Relaxed crystal structures

Hg2Ti5N4 (P-3m1), relaxed in r2SCAN:
{"group": "P-3m1", "cell": {"a": 3.048, "c": 16.658}, "sites": [["Ti", "1a", 0, 0, 0], ["N", "2d", "1/3", "2/3", 0.0712], ["Ti", "2d", "2/3", "1/3", 0.1453], ["N", "2c", 0, 0, 0.2196], ["Ti", "2d", "1/3", "2/3", 0.282], ["Hg", "2d", "2/3", "1/3", 0.4221]]}

Hg2Zr5N4 (P-3m1), relaxed in r2SCAN:
{"group": "P-3m1", "cell": {"a": 3.274, "c": 17.531}, "sites": [["Zr", "1a", 0, 0, 0], ["N", "2d", "1/3", "2/3", 0.0746], ["Zr", "2d", "2/3", "1/3", 0.1513], ["N", "2c", 0, 0, 0.2253], ["Zr", "2d", "1/3", "2/3", 0.2952], ["Hg", "2d", "2/3", "1/3", 0.4311]]}

Ca2Zr3N4 (R-3m), relaxed in r2SCAN:
{"group": "R-3m", "cell": {"a": 3.3, "c": 42.453}, "sites": [["Zr", "3a", 0, 0, 0], ["N", "6c", 0, 0, 0.3024], ["Zr", "6c", 0, 0, 0.3952], ["N", "6c", 0, 0, 0.0913], ["Ca", "6c", 0, 0, 0.2079]]}

Zr2HgBiN (P-3m1), relaxed in r2SCAN:
{"group": "P-3m1", "cell": {"a": 3.369, "c": 20.682}, "sites": [["Hg", "2d", "1/3", "2/3", 0.057], ["Zr", "2d", "2/3", "1/3", 0.1696], ["N", "2c", 0, 0, 0.2265], ["Zr", "2d", "1/3", "2/3", 0.2849], ["Bi", "2d", "2/3", "1/3", 0.4062]]}

Zr2HgPbN (P-3m1), relaxed in r2SCAN:
{"group": "P-3m1", "cell": {"a": 3.342, "c": 20.947}, "sites": [["Hg", "2d", "1/3", "2/3", 0.0566], ["Zr", "2d", "2/3", "1/3", 0.1683], ["N", "2c", 0, 0, 0.2252], ["Zr", "2d", "1/3", "2/3", 0.2832], ["Pb", "2d", "2/3", "1/3", 0.411]]}

Zr2HgBiN (P3m1), relaxed in r2SCAN:
{"group": "P3m1", "cell": {"a": 3.355, "c": 10.508}, "sites": [["N", "1a", 0, 0, 0], ["Zr", "1b", "1/3", "2/3", 0.1189], ["Bi", "1c", "2/3", "1/3", 0.3593], ["Hg", "1b", "1/3", "2/3", 0.669], ["Zr", "1c", "2/3", "1/3", 0.8882]]}

Ca2PbZr3N4 (R-3m), relaxed in r2SCAN:
{"group": "R-3m", "cell": {"a": 3.326, "c": 48.171}, "sites": [["Zr", "3a", 0, 0, 0], ["N", "6c", 0, 0, 0.306], ["Zr", "6c", 0, 0, 0.3874], ["N", "6c", 0, 0, 0.0799], ["Ca", "6c", 0, 0, 0.2234], ["Pb", "3b", 0, 0, 0.5]]}

Hg2Zr5N4 (R-3m), relaxed in r2SCAN:
{"group": "R-3m", "cell": {"a": 3.264, "c": 52.865}, "sites": [["Zr", "3a", 0, 0, 0], ["N", "6c", 0, 0, 0.3582], ["Zr", "6c", 0, 0, 0.283], ["N", "6c", 0, 0, 0.0749], ["Zr", "6c", 0, 0, 0.4318], ["Hg", "6c", 0, 0, 0.1896]]}

Hg2Zr5N4 (R-3m), relaxed in r2SCAN:
{"group": "R-3m", "cell": {"a": 3.244, "c": 53.469}, "sites": [["Zr", "3a", 0, 0, 0], ["N", "6c", 0, 0, 0.3584], ["Zr", "6c", 0, 0, 0.2834], ["N", "6c", 0, 0, 0.0741], ["Zr", "6c", 0, 0, 0.432], ["Hg", "6c", 0, 0, 0.1435]]}

SrN2 (I4/mmm), relaxed in BEEF-vdW:
{"group": "I4/mmm", "cell": {"a": 3.862, "c": 6.326}, "sites": [["Sr", "2a", 0, 0, 0], ["N", "4e", 0, 0, 0.4012]]}
